Relaxed point defects in SiO2 (P42/mnm)

Each is one defect in a periodic cell, named by the atoms that it adds and removes. Nearby atoms may have rearranged, and its site needn't be the most stable one. Unless it was free, the lattice is the bulk crystal's, which may come from another functional.

One interstitial Li atom (LiO64Si32, charge +1), relaxed in r2SCAN:
97
Lattice="0 8.3701 -5.3377 8.3701 0 -5.3377 -8.3701 0 -5.3377" pbc="T T T"
O 0.845 7.615 -14.727
Si -0.006 4.21 -13.352
O 1.274 5.49 -13.35
O -1.253 7.095 -13.356
O 0.817 3.428 -12.021
O -0.815 5.016 -12.011
Si -2.067 6.285 -12.013
Si 2.098 6.296 -12.01
O -3.329 7.583 -12.02
O 0.83 7.584 -12.018
O 5.002 7.574 -12.014
O 1.187 1.424 -10.676
O -1.273 2.916 -10.675
O 2.908 2.934 -10.676
Si -4.169 4.186 -10.675
Si -0.004 4.216 -10.676
Si 4.195 4.21 -10.676
O -2.901 5.486 -10.676
O 1.28 5.494 -10.675
O 5.461 5.484 -10.675
O -5.364 6.979 -10.675
O -1.262 7.103 -10.675
O 2.914 7.103 -10.675
O 7.07 7.095 -10.675
O -0.846 0.819 -9.33
Si -2.106 2.118 -9.339
Si 2.069 2.182 -9.331
O -3.36 3.386 -9.339
O 0.817 3.427 -9.331
O 5.01 3.392 -9.346
O -4.992 4.975 -9.331
O -0.815 5.016 -9.341
O 3.376 5.011 -9.339
Si -6.245 6.221 -9.332
Si -2.067 6.284 -9.338
Si 2.098 6.296 -9.341
Si 6.269 6.283 -9.333
O -3.329 7.583 -9.331
O 0.829 7.584 -9.333
O 5.002 7.574 -9.337
Si -4.185 0.011 -8.006
Si 0.012 0.021 -8.007
Si 4.185 0.011 -8.007
O -2.92 1.308 -7.995
O 1.28 1.312 -8.021
O 5.45 1.308 -8.019
O -5.449 2.912 -8.003
O -1.274 2.921 -8.01
O 2.921 2.911 -8.011
O 7.097 2.921 -8.004
Si -4.17 4.193 -8
Si -0.006 4.21 -8
Si 4.201 4.193 -8.014
O -2.902 5.482 -8.011
O 1.275 5.49 -8.001
O 5.468 5.482 -8.002
O -5.453 7.091 -8.022
O -1.254 7.095 -7.995
O 2.917 7.09 -7.991
O -0.806 0.828 -6.677
O 3.366 0.818 -6.681
Si -2.072 2.119 -6.679
Si 2.097 2.105 -6.671
Si 6.264 2.118 -6.674
Si -6.301 2.184 -6.683
O -3.361 3.392 -6.668
O 0.82 3.391 -6.676
O 5.01 3.386 -6.674
O -4.994 5.011 -6.675
O -0.814 5.01 -6.667
O 3.378 4.973 -6.682
Si 2.126 6.218 -6.681
Si -2.102 6.283 -6.68
O -5.02 0.787 -6.623
O 0.844 7.615 -6.624
Li -6.267 0.017 -5.356
Si -4.026 0.027 -5.337
Si 0.01 0.02 -5.338
Si 4.185 0.012 -5.338
Si 8.227 0.008 -5.337
O -2.874 1.308 -5.338
O 1.282 1.298 -5.338
O 5.458 1.299 -5.338
O -1.264 2.92 -5.338
O 2.917 2.908 -5.338
Si 0.001 4.191 -5.338
O 1.286 5.466 -5.338
O -5.02 0.787 -4.054
O -0.806 0.828 -3.999
O 3.366 0.818 -3.994
Si -2.072 2.119 -3.997
Si 2.097 2.105 -4.005
O 0.82 3.391 -4
O -0.814 5.01 -4.01
Si 0.011 0.021 -2.669
O 1.279 1.312 -2.655
O -0.846 0.819 -1.345
